Relaxed structures: amorphous SiO2/HfO2 with an oxide layer of 75% Ta and 25% Rb

Each slab has the added oxide between SiO2 below and HfO2 above. Learned potentials melted, quenched and relaxed it. DFT then relaxed only its middle, for up to 12 steps.

A slab (Hf24O112Rb2Si24Ta6), relaxed in r2SCAN:
168
Lattice="10.5 0 0 0 10.5 0 0 0 30" pbc="T T F"
O 4.544 0.043 5.549
O 7.251 0.693 5.466
O 0.292 7.362 5.497
O 1.915 9.595 5.621
O 9.718 9.804 5.582
O 3.735 7.748 5.691
O 5.562 2.706 5.939
O 0.119 4.393 5.914
Si 5.759 1.071 6.103
Si 0.486 8.895 6.066
Si 3.477 9.357 6.072
Si 8.717 0.44 6.198
O 9.642 1.796 6.196
O 4.323 5.068 6.196
Si 0.344 5.976 6.393
Si 3.5 6.407 6.653
Si 5.507 4.121 6.811
Si 10.071 3.192 6.908
O 6.832 5.11 6.943
O 1.92 6.02 6.871
O 9.479 6.137 7.323
O 5.866 0.78 7.699
O 8.721 3.647 7.673
O 0.529 8.757 7.7
O 3.595 9.379 7.7
O 8.28 10.356 7.669
Si 8.234 5.179 7.81
O 0.654 3.058 8.125
O 4.152 6.838 8.08
O 6.113 8.684 8.085
O 5.189 3.599 8.319
Si 6.819 10.139 8.352
Si 4.563 8.34 8.504
O 0.574 0.648 8.696
Si 0.458 9.596 9.072
O 8.049 5.714 9.322
Si 0.714 2.078 9.395
Si 5.282 3.587 9.928
O 1.67 8.998 9.983
O 9.619 9.502 9.994
O 6.803 10.405 9.96
O 2.102 2.314 10.101
O 4.549 8.383 10.119
O 9.987 2.257 10.437
O 6.44 2.488 10.358
O 5.739 5.06 10.371
Si 8.641 5.951 10.806
Si 6.06 1.01 10.873
O 4.049 3.273 10.884
O 4.471 0.827 10.972
O 9.62 7.202 11.024
O 9.583 4.715 11.208
Si 3.149 1.842 11.282
Si 9.575 8.761 11.434
O 2.168 0.455 11.65
Si 1.859 9.423 11.553
Si 9.691 3.184 11.723
Si 4.525 8.14 11.705
O 7.433 6.264 11.844
Si 5.984 5.539 11.889
O 4.785 6.606 12.186
O 3.021 8.474 12.213
O 0.443 9.03 12.27
O 8.291 9.217 12.284
O 6.623 0.815 12.472
O 8.408 2.753 12.517
Rb 1.971 5.63 12.506
O 5.639 8.987 12.493
O 0.471 3.216 12.713
O 2.899 2.394 12.861
O 6.038 4.373 12.98
Si 6.966 9.736 13.028
Si 1.479 2.332 13.623
Hf 6.824 2.731 13.673
O 0.803 0.872 13.904
O 7.025 9.722 14.607
O 5.254 2.754 15.018
O 1.567 2.983 15.094
O 8.008 2.926 15.214
O 1.446 8.655 15.204
O 1.354 5.661 15.35
O 9.512 9.282 15.378
Ta 0.621 10.445 15.518
Rb 4.343 9.361 15.707
Ta 1.264 7.182 16.345
Ta 7.94 9.219 16.431
O 2.145 0.358 16.495
O 6.59 4.833 16.538
O 9.926 0.996 16.621
Ta 5.018 3.492 16.692
Ta 1.367 3.977 16.7
O 9.951 4.275 16.651
O 3.312 4.378 16.692
O 7.011 7.614 16.723
Ta 8.19 3.621 16.953
O 6.718 10.469 17.104
O 2.896 7.346 17.223
O 10.152 7.226 17.296
O 4.383 1.898 17.501
O 6.665 2.598 17.613
O 1.417 2.581 17.94
O 8.964 9.415 18.087
O 1.282 5.46 18.233
Hf 6.499 6.321 18.198
Hf 2.756 1.065 18.48
O 4.917 4.77 18.547
O 8.088 5.003 18.52
Hf 9.752 0.84 18.582
O 9.012 2.749 18.657
O 4.379 10.176 18.702
Hf 6.072 0.921 18.753
O 1.083 10.406 18.822
Hf 3.184 6.083 18.866
Hf 9.791 6.203 19.048
O 4.983 7.3 19.089
O 7.837 7.298 19.343
O 7.942 0.564 19.447
O 3.452 2.225 19.92
O 2.604 7.72 19.949
O 6.31 2.434 20.198
O 10.137 7.753 20.198
Hf 4.404 8.886 20.238
Hf 8.247 9.114 20.16
Hf 4.653 3.68 20.344
Hf 7.984 3.745 20.289
Hf 1.146 9.077 20.344
O 9.64 4.939 20.645
O 3.177 5.102 20.631
O 6.266 9.723 20.56
O 6.457 4.972 20.732
O 9.913 10.286 20.718
O 2.865 10.162 20.781
O 1.133 3.759 22.381
O 4.632 3.757 22.379
O 8.13 3.76 22.382
O 1.134 9.01 22.378
O 4.631 9.006 22.38
O 8.13 9.009 22.377
O 1.133 1.036 22.574
O 4.631 1.033 22.575
O 8.131 1.036 22.573
O 1.131 6.285 22.572
O 4.631 6.282 22.574
O 8.131 6.284 22.573
Hf 2.88 5.168 22.863
Hf 6.38 5.168 22.865
Hf 9.88 5.17 22.865
Hf 2.881 10.419 22.865
Hf 6.381 10.419 22.864
Hf 9.881 10.422 22.861
Hf 1.133 2.505 23.965
Hf 4.632 2.504 23.963
Hf 8.132 2.504 23.965
Hf 1.132 7.755 23.961
Hf 4.632 7.752 23.963
Hf 8.132 7.755 23.961
O 2.882 3.796 24.336
O 6.379 3.795 24.337
O 9.881 3.798 24.338
O 2.881 9.045 24.337
O 6.382 9.046 24.336
O 9.88 9.048 24.331
O 2.881 1.355 24.392
O 6.382 1.355 24.39
O 9.881 1.357 24.389
O 2.88 6.604 24.387
O 6.381 6.605 24.39
O 9.881 6.608 24.389

A slab (Hf24O112Rb2Si24Ta6), relaxed in r2SCAN:
168
Lattice="10.5 0 0 0 10.5 0 0 0 30" pbc="T T F"
O 6.674 5.241 5.37
O 9.338 4.465 5.51
O 5.724 2.921 5.614
O 8.583 6.984 5.599
O 5.652 0.36 5.743
O 3.814 4.537 5.825
O 0.122 8.522 5.841
O 7.84 9.416 5.838
O 0.932 2.723 5.886
Si 8.158 5.497 5.999
O 5.369 8.294 5.99
O 1.144 0.239 6.084
Si 5.435 4.437 6.069
O 3.397 1.702 6.177
O 3.029 6.829 6.206
Si 9.041 8.372 6.255
Si 5.002 1.686 6.36
Si 6.322 9.556 6.404
Si 0.051 3.935 6.464
Si 1.845 1.586 6.587
O 1.177 5.092 6.686
O 2.973 9.179 6.731
Si 1.333 9.261 6.688
Si 2.759 5.348 6.788
Si 4.019 7.942 6.822
O 5.596 4.886 7.631
O 8.157 5.403 7.627
O 5.412 1.902 7.905
O 9.838 3.473 7.859
O 8.956 8.503 7.877
O 6.14 9.698 8.022
O 1.737 1.59 8.206
O 0.969 8.95 8.245
O 4.577 7.365 8.258
O 3.217 5.222 8.37
Si 8.679 4.283 8.677
Si 4.744 5.787 8.684
O 9.903 0.354 8.94
Si 9.995 9.21 8.89
O 7.448 3.324 9.135
Si 6.165 2.336 9.264
Si 0.74 1.179 9.407
Si 6.004 10.017 9.595
O 6.739 0.946 9.89
O 9.391 5.044 9.912
O 4.952 2.982 10.136
O 5.505 5.712 10.104
O 0.456 2.529 10.247
O 9.726 8.548 10.312
O 4.526 10.228 10.306
O 1.462 0.152 10.449
O 6.683 8.784 10.397
Si 9.337 5.203 11.521
Si 4.264 3.09 11.611
O 2.632 3.389 11.64
Si 6.118 5.487 11.619
Si 1.025 2.939 11.711
O 7.699 5.064 11.784
Si 4.367 0.017 11.923
Si 9.642 8.309 11.904
Si 6.606 8.491 11.996
Si 1.365 0.007 12.063
O 9.827 6.676 12.08
O 10.493 4.162 12.15
O 4.51 1.61 12.264
O 5.099 4.362 12.274
O 6.027 6.982 12.3
O 8.152 8.646 12.502
O 0.309 9.319 12.497
O 2.89 10.058 12.49
O 0.995 1.53 12.591
O 5.517 9.558 12.615
O 8.392 2.871 13.685
Rb 3.321 7.674 14.517
O 6.285 0.985 14.914
O 9.116 0.64 15.188
Ta 7.747 2.203 15.162
Rb 9.797 5.108 15.321
O 0.394 7.709 15.331
O 6.775 3.866 15.615
O 5.193 9.006 16.047
O 1.165 1.994 16.109
O 3.944 3.698 16.306
O 5.25 6.294 16.297
O 3.867 1.109 16.422
Ta 5.555 0.391 16.596
Ta 10.156 1.003 16.636
O 8.999 2.582 16.762
Ta 5.52 4.531 16.832
Ta 0.842 7.942 17.024
O 2.313 9.125 17.014
O 1.749 6.23 17.131
O 7.655 6.667 17.185
O 7.209 9.563 17.245
Hf 2.623 2.449 17.332
Ta 6.169 7.865 17.26
O 10.131 9.638 17.282
O 6.638 1.754 17.454
O 6.844 4.315 18.392
O 4.678 7.676 18.511
O 4.786 0.124 18.574
O 1.997 0.933 18.617
O 9.65 1.039 18.623
O 1.754 3.911 18.569
O 4.394 4.602 18.585
O 9.899 7.508 18.59
Hf 2.696 5.752 18.83
Hf 8.588 9.516 18.804
Hf 8.112 2.502 18.884
O 9.346 4.255 18.891
Hf 2.977 9.623 18.899
Hf 8.246 5.969 19.073
O 2.113 7.742 19.138
O 7.156 8.03 19.263
O 7.4 0.369 19.676
Hf 0.518 0.892 20.323
Hf 5.559 0.861 20.309
O 6.736 2.642 20.34
Hf 0.375 4.048 20.286
Hf 5.47 4.191 20.255
O 1.418 5.787 20.41
O 6.71 5.857 20.439
Hf 5.482 7.543 20.38
Hf 0.481 7.715 20.383
O 1.569 9.651 20.455
O 9.526 9.369 20.642
O 9.412 2.429 20.711
O 4.303 2.46 20.691
O 4.144 6.017 20.713
O 4.442 9.419 20.725
O 1.468 2.486 20.774
O 9.427 6.154 20.771
O 0.115 0.723 22.409
O 5.364 0.715 22.405
O 0.109 4.232 22.406
O 5.358 4.218 22.4
O 0.117 7.737 22.417
O 5.365 7.713 22.408
O 2.834 0.721 22.602
O 8.084 0.722 22.605
O 2.829 4.221 22.593
O 8.081 4.227 22.6
O 2.835 7.724 22.605
O 8.087 7.726 22.612
Hf 3.945 2.472 22.882
Hf 9.194 2.476 22.886
Hf 3.949 5.97 22.883
Hf 9.199 5.976 22.896
Hf 3.95 9.472 22.888
Hf 9.203 9.476 22.9
Hf 1.361 0.725 23.994
Hf 6.61 0.72 23.993
Hf 1.361 4.225 23.989
Hf 6.607 4.22 23.988
Hf 1.367 7.726 24
Hf 6.612 7.719 23.996
O 0.06 2.484 24.36
O 2.504 2.475 24.412
O 5.309 2.471 24.359
O 7.752 2.473 24.411
O 0.068 5.98 24.37
O 2.511 5.971 24.411
O 5.314 5.964 24.362
O 7.756 5.969 24.421
O 0.066 9.484 24.38
O 2.51 9.476 24.417
O 5.315 9.468 24.366
O 7.756 9.473 24.423

A slab (Hf24O112Rb2Si24Ta6), relaxed in r2SCAN:
168
Lattice="10.5 0 0 0 10.5 0 0 0 30" pbc="T T F"
O 9.456 5.36 5.416
O 6.75 5.894 5.438
O 4.896 7.964 5.412
O 4.37 0.25 5.713
O 0.571 7.324 5.713
O 1.628 4.806 5.799
O 2.514 9.02 5.814
O 4.18 5.397 5.87
Si 5.356 6.507 6.031
Si 4.083 9.208 6.136
O 6.089 2.103 6.179
O 3.513 2.834 6.157
Si 8.049 5.33 6.243
Si 0.357 5.767 6.152
O 0.042 10.028 6.167
Si 1.043 8.726 6.373
Si 4.574 1.642 6.53
Si 3.06 4.377 6.471
O 7.927 3.803 6.751
O 8.487 1.21 6.948
Si 7.349 2.369 7.16
Si 9.803 0.37 7.37
O 8.207 6.273 7.563
O 5.62 6.753 7.614
O 4.476 9.098 7.717
O 0.142 5.611 7.772
O 1.114 8.47 7.965
O 4.504 1.344 8.135
O 0.369 1.413 8.075
O 2.906 4.525 8.094
O 9.441 9.755 8.499
Si 4.758 7.742 8.551
O 6.78 2.412 8.696
Si 9.351 6.058 8.677
O 3.315 7.041 8.718
Si 0.017 8.71 9.123
Si 3.072 5.583 9.244
Si 5.406 1.759 9.406
O 9.606 7.43 9.453
Si 0.352 1.69 9.709
O 9.013 5.021 9.881
O 5.533 8.206 9.906
O 0.387 3.271 10.051
O 4.389 5.3 10.136
O 1.711 5.675 10.077
O 5.558 0.361 10.219
O 9.441 1.144 10.345
O 4.653 2.777 10.433
O 0.912 8.87 10.446
O 1.539 1.034 10.636
Si 5.116 9.45 10.888
Si 9.854 4.152 10.956
O 3.523 9.127 11.112
Si 4.412 4.156 11.279
Si 2.042 8.652 11.578
Si 1.76 5.563 11.675
O 8.865 3.187 11.816
Si 9.085 1.559 11.893
O 2.938 4.48 12.037
O 0.257 5.037 12.037
O 2.027 7.111 12.209
Si 1.42 0.795 12.271
O 5.86 9.466 12.343
O 5.568 4.366 12.351
O 7.864 0.705 12.454
O 10.442 1.267 12.732
O 1.587 9.72 12.701
O 2.604 1.58 13.024
Si 6.509 0.222 13.234
O 5.517 1.464 13.338
Hf 5.769 3.342 14.034
Rb 5.357 7.471 14.536
Si 2.75 1.917 14.614
O 6.814 10.12 14.71
O 7.532 3.015 14.811
O 3.798 3.172 14.796
Rb 0.058 6.624 14.957
O 1.246 2.341 15.052
O 5.697 4.856 15.406
O 3.289 0.699 15.525
O 9.229 9.718 15.915
O 8.098 5.997 16.044
O 9.815 3.967 16.372
O 3.339 6.156 16.366
Hf 7.587 4.045 16.479
Ta 7.454 10.01 16.572
Hf 4.135 4.242 16.67
Ta 0.585 2.742 16.813
O 1.575 8.437 16.8
O 6.818 8.308 16.902
O 5.728 3.141 17.132
O 2.54 2.949 17.18
O 10.198 1.197 17.292
O 4.089 8.948 17.251
Hf 3.761 0.338 17.405
O 6.008 0.521 17.383
O 9.764 7.621 17.512
Hf 0.027 9.613 17.474
Ta 2.97 7.443 17.635
Ta 7.891 6.879 17.684
O 7.995 2.703 18.035
O 6.849 5.475 18.345
O 8.489 10.088 18.33
O 1.886 0.15 18.401
O 3.884 4.426 18.649
O 9.238 5.525 18.684
O 1.663 6.606 18.837
Hf 6.171 2.211 18.926
O 0.631 2.984 18.872
O 4.236 1.6 18.954
O 4.492 7.179 18.991
Ta 10.368 6.936 19.345
Hf 9.336 2.083 19.434
Hf 2.613 2.793 19.457
O 8.216 7.712 19.55
O 0.132 8.887 19.55
O 7.377 1.092 20.123
O 6.228 3.77 20.249
Hf 7.912 5.164 20.37
O 3.146 9.139 20.442
Hf 8.086 9.678 20.353
Hf 4.531 5.027 20.468
Hf 1.463 10.222 20.499
O 8.985 3.547 20.559
O 6.19 9.149 20.578
O 9.961 0.616 20.732
Ta 4.629 8.056 20.664
O 2.468 1.32 20.884
O 3.098 3.816 20.981
O 9.81 6.327 21.014
O 6.175 6.385 21.011
O 3.332 6.58 21.084
O 1.147 5.066 22.625
O 4.654 5.067 22.627
O 8.148 5.063 22.629
O 1.147 10.316 22.625
O 4.657 10.316 22.626
O 8.148 10.314 22.629
O 1.147 2.34 22.818
O 4.649 2.341 22.82
O 8.146 2.339 22.825
O 1.149 7.591 22.817
O 4.651 7.591 22.821
O 8.149 7.59 22.823
Hf 2.899 1.227 23.109
Hf 6.398 1.224 23.114
Hf 9.897 1.224 23.112
Hf 2.9 6.477 23.109
Hf 6.4 6.474 23.113
Hf 9.898 6.475 23.111
Hf 1.148 3.811 24.207
Hf 4.649 3.81 24.209
Hf 8.148 3.81 24.212
Hf 1.151 9.061 24.207
Hf 4.652 9.061 24.21
Hf 8.151 9.06 24.212
O 2.897 2.663 24.633
O 6.396 2.66 24.639
O 9.899 2.662 24.636
O 2.898 5.103 24.579
O 6.398 5.101 24.586
O 9.897 5.103 24.583
O 2.9 7.913 24.634
O 6.4 7.91 24.638
O 9.902 7.912 24.635
O 2.9 10.353 24.578
O 6.399 10.351 24.588
O 9.899 10.352 24.584

A slab (Hf24O112Rb2Si24Ta6), relaxed in r2SCAN:
168
Lattice="10.5 0 0 0 10.5 0 0 0 30" pbc="T T F"
O 3.771 7.743 5.45
O 9.585 5.311 5.553
O 9.933 0.17 5.728
O 9.465 2.635 5.676
O 1.26 6.575 5.727
O 5.697 9.625 5.73
O 1.648 9.165 5.828
O 7.476 1.032 6.091
Si 2.315 7.725 6.146
O 9.752 8.157 6.106
O 6.062 6.858 6.221
Si 5.131 8.196 6.237
Si 10.224 6.617 6.291
Si 9.016 1.282 6.444
O 4.958 1.707 6.427
Si 0.182 9.459 6.444
Si 9.757 3.975 6.481
Si 6.038 0.501 6.553
O 5.662 4.224 6.795
O 0.708 3.971 7.199
Si 4.71 3.021 7.365
O 3.136 3.356 7.393
Si 5.891 5.716 7.395
O 8.655 4.036 7.67
O 2.402 7.455 7.756
O 4.741 8.423 7.807
O 9.818 6.382 7.863
O 0.458 9.829 8.02
O 6.136 0.165 8.113
O 9.345 1.273 8.065
Si 1.774 3.389 8.264
O 4.539 5.926 8.287
O 7.151 5.95 8.384
Si 8.667 5.42 8.504
Si 3.788 7.325 8.563
O 1.317 1.88 8.695
Si 0.189 0.711 8.853
O 5.104 2.772 8.909
Si 5.674 10.224 9.588
O 1.827 4.236 9.679
O 4.051 10.104 9.881
O 9.024 5.42 10.046
O 3.587 7.512 10.113
O 6.386 8.919 10.196
O 0.073 0.339 10.408
Si 5.152 2.298 10.406
O 6.072 1.025 10.554
Si 3.472 8.923 10.894
O 1.917 9.054 11.231
Si 1.646 4.516 11.314
O 4.194 2.986 11.357
Si 9.415 6.051 11.504
O 0.498 5.626 11.641
O 6.286 6.71 11.655
Si 6.097 8.306 11.698
Si 0.956 10.292 11.667
O 9.214 7.585 11.905
O 1.157 3.194 12.139
O 3.014 5.031 12.056
O 4.55 8.745 12.097
O 2.076 0.833 12.174
O 8.368 5.138 12.409
O 5.78 4.327 12.531
Si 6.823 5.543 12.663
O 7.046 9.007 12.758
O 10.44 9.877 12.828
Si 4.145 4.086 12.868
Si 1.961 2.153 13.113
Ta 8.81 9.09 13.465
O 3.352 2.81 13.564
O 5.952 1.404 13.651
O 6.822 6.178 14.162
O 4.234 4.932 14.368
O 1.257 1.674 14.484
Rb 1.269 6.275 14.595
O 8.244 10.492 14.552
O 9.093 7.722 14.685
O 8.287 3.02 14.966
Ta 6.84 1.697 15.11
Ta 7.693 6.642 15.731
O 0.597 3.918 15.781
O 5.75 3.019 15.952
Rb 4.196 8.835 15.952
O 7.06 8.38 16.091
Ta 4.43 4.526 16.21
Ta 1.599 2.071 16.337
O 9.156 5.626 16.311
O 3.066 3.228 16.418
Ta 9.401 3.593 16.362
O 6.63 0.4 16.645
O 2.588 0.568 16.738
O 6.22 5.725 16.672
O 3.208 5.927 16.71
O 10.081 1.845 16.81
Si 7.709 9.661 16.877
O 9.267 9.888 17.062
O 8.744 3.962 18.18
O 4.581 4.518 18.356
O 7.253 9.276 18.405
O 1.314 1.968 18.474
O 1.045 4.608 18.537
Hf 9.987 0.563 18.598
O 8.055 6.758 18.572
O 0.993 7.092 18.597
O 4.516 9.791 18.57
O 1.15 9.893 18.628
O 4.591 1.8 18.671
O 4.546 7.079 18.683
O 8.038 1.419 18.772
Hf 2.749 5.849 18.762
Hf 6.169 5.881 18.803
Hf 2.877 0.504 18.908
Hf 6.183 0.501 19.02
Hf 9.881 5.757 18.953
O 6.509 4.293 19.983
O 9.601 9.556 20.001
Hf 8.18 3.017 20.052
Hf 1.132 3.247 20.105
Hf 4.612 3.21 20.062
Hf 7.972 8.35 20.104
Hf 1.015 8.481 20.088
O 2.896 4.373 20.238
Hf 4.513 8.474 20.163
O 9.969 1.814 20.426
O 9.802 4.375 20.422
O 2.8 9.596 20.429
O 6.3 7.038 20.545
O 2.755 7.078 20.514
O 6.264 9.634 20.547
O 2.812 1.842 20.556
O 6.31 1.868 20.593
O 9.776 7.078 20.556
O 1.06 2.965 22.218
O 4.566 2.964 22.211
O 8.065 2.965 22.214
O 1.065 8.216 22.228
O 4.567 8.217 22.228
O 8.069 8.219 22.229
O 1.065 0.438 22.415
O 4.565 0.437 22.414
O 8.065 0.438 22.422
O 1.067 5.69 22.415
O 4.566 5.69 22.411
O 8.066 5.693 22.416
Hf 2.815 1.554 22.698
Hf 6.315 1.553 22.7
Hf 9.814 1.556 22.703
Hf 2.817 6.807 22.709
Hf 6.316 6.808 22.708
Hf 9.817 6.808 22.71
Hf 1.065 4.219 23.802
Hf 4.565 4.217 23.796
Hf 8.064 4.217 23.8
Hf 1.065 9.472 23.81
Hf 4.565 9.471 23.811
Hf 8.065 9.47 23.814
O 2.815 0.121 24.232
O 6.312 0.119 24.235
O 9.816 0.12 24.236
O 2.816 2.926 24.167
O 6.314 2.923 24.169
O 9.812 2.925 24.175
O 2.817 5.366 24.229
O 6.313 5.364 24.229
O 9.815 5.366 24.23
O 2.815 8.178 24.182
O 6.317 8.175 24.184
O 9.818 8.178 24.185

A slab (Hf24O112Rb2Si24Ta6), relaxed in r2SCAN:
168
Lattice="10.5 0 0 0 10.5 0 0 0 30" pbc="T T F"
O 0.125 0.099 5.409
O 0.422 7.996 5.466
O 2.744 9.601 5.616
O 8.546 9.056 5.712
O 8.246 1.367 5.833
Si 1.164 9.407 5.874
O 7.656 3.997 6.017
O 8.871 6.288 5.976
Si 9.131 0.048 6.115
Si 9.46 7.758 6.196
O 4.395 0.877 6.565
O 6.388 6.367 6.553
O 4.925 8.612 6.63
Si 7.792 2.586 6.823
Si 7.702 5.45 6.752
Si 3.871 9.848 6.8
O 3.899 6.18 7.273
Si 5.206 7.167 7.313
O 3.931 3.467 7.377
O 6.352 2.299 7.476
O 1.158 9.436 7.486
Si 4.771 2.083 7.608
O 9.299 10.493 7.745
O 9.624 7.905 7.832
O 8.867 2.793 8.034
Si 3.706 4.853 8.209
Si 10.282 9.322 8.292
O 7.91 5.144 8.357
O 3.472 9.816 8.388
O 2.251 5.004 8.907
O 5.641 7.363 8.878
O 4.45 1.598 9.122
Si 8.786 3.986 9.145
O 4.844 5.02 9.444
O 10.224 4.606 9.506
Si 3.373 0.423 9.553
O 1.881 1.073 9.81
O 10.343 9.367 9.896
Si 1.217 4.738 10.099
Si 5.066 6.528 10.13
O 8.394 0.602 10.256
O 8.233 3.32 10.53
O 7.85 8.558 10.484
O 3.615 6.853 10.723
Si 9.006 9.669 10.778
O 1.679 3.42 10.898
O 3.766 10.181 10.93
Si 1.362 1.865 11.162
Si 8.654 1.867 11.204
O 1.235 5.958 11.166
O 6.05 6.943 11.399
O 10.265 1.862 11.498
Si 6.986 8.251 11.825
Si 2.635 6.396 11.934
O 9.24 9.73 12.344
Si 3.681 0.438 12.366
O 2.285 1.287 12.376
O 4.996 1.415 12.369
O 6.391 9.704 12.383
O 7.636 1.725 12.466
O 3.115 5.14 12.837
O 2.421 7.752 12.78
Si 6.397 0.756 12.936
O 7.926 7.722 13.026
Rb 9.612 5.285 13.091
Rb 5.882 4.501 13.331
O 3.849 9.922 13.601
O 0.096 8.344 13.739
Si 9.028 8.773 13.815
Si 1.508 7.771 14.136
O 6.231 1.043 14.531
O 0.915 3.439 14.501
O 1.387 6.222 14.513
O 8.611 10.097 14.695
Ta 2.495 4.604 14.771
O 3.75 2.93 14.994
Si 3.751 9.335 15.116
O 8.79 7.704 15.226
O 2.245 8.727 15.242
O 4.126 5.493 15.311
Ta 5.099 1.935 15.805
O 4.798 8.282 15.766
O 9.157 2.084 15.857
O 9.226 4.857 15.886
O 4.082 0.122 16.065
Ta 0.061 3.387 16.248
O 6.314 3.183 16.388
Ta 8.67 0.342 16.457
O 1.749 4.693 16.499
Ta 8.856 6.575 16.631
O 6.852 6.313 16.833
Hf 4.823 6.46 16.828
O 6.982 9.944 16.91
O 0.993 2.01 17.116
O 10.171 10.002 17.067
O 0.149 6.784 17.154
O 5.268 1.389 17.695
Ta 5.243 9.776 17.718
O 3.239 6.718 18.075
O 3.378 9.191 18.119
O 0.01 4.099 18.249
O 8.153 1.422 18.262
Hf 1.427 9.95 18.25
O 5.311 4.852 18.372
O 5.533 7.906 18.43
Hf 6.641 2.912 18.512
Hf 1.398 5.909 18.46
O 8.456 7.458 18.456
O 2.726 1.071 18.68
O 7.875 4.559 18.656
O 2.55 4.23 18.836
Hf 1.367 2.572 19.087
Hf 6.771 6.294 19.068
O 0.822 8.349 19.258
O 0.368 0.59 19.461
O 5.467 10.206 19.541
O 5.217 2.772 19.949
Hf 3.81 7.861 19.915
O 0.039 6.008 20.035
Hf 9.065 1.056 20.123
Hf 9.305 4.409 20.106
Hf 4.071 4.549 20.089
Hf 9.545 7.863 20.119
Hf 4.021 1.003 20.176
O 5.221 6.334 20.407
O 7.853 2.726 20.525
O 10.393 2.766 20.461
O 2.676 6.268 20.52
O 8.492 9.649 20.502
O 2.968 9.678 20.625
O 2.771 2.664 20.683
O 8.067 6.244 20.653
O 3.952 0.96 22.241
O 3.953 4.466 22.246
O 3.952 7.959 22.243
O 9.205 0.961 22.253
O 9.204 4.463 22.254
O 9.205 7.958 22.253
O 1.426 0.959 22.439
O 6.677 0.961 22.442
O 1.423 4.463 22.433
O 6.678 4.461 22.443
O 1.422 7.957 22.439
O 6.676 7.961 22.445
Hf 2.542 2.712 22.721
Hf 7.795 2.71 22.733
Hf 2.543 6.211 22.725
Hf 7.795 6.213 22.737
Hf 2.54 9.709 22.723
Hf 7.793 9.711 22.735
Hf 5.203 0.959 23.827
Hf 10.46 0.959 23.834
Hf 5.207 4.461 23.83
Hf 10.461 4.46 23.834
Hf 5.202 7.96 23.831
Hf 10.458 7.958 23.837
O 1.107 2.713 24.25
O 3.91 2.712 24.195
O 9.164 2.711 24.207
O 3.908 6.219 24.204
O 9.162 6.216 24.213
O 3.909 9.712 24.196
O 9.165 9.712 24.206
O 6.351 2.71 24.254
O 1.107 6.206 24.257
O 6.35 6.209 24.258
O 1.108 9.707 24.256
O 6.351 9.711 24.259
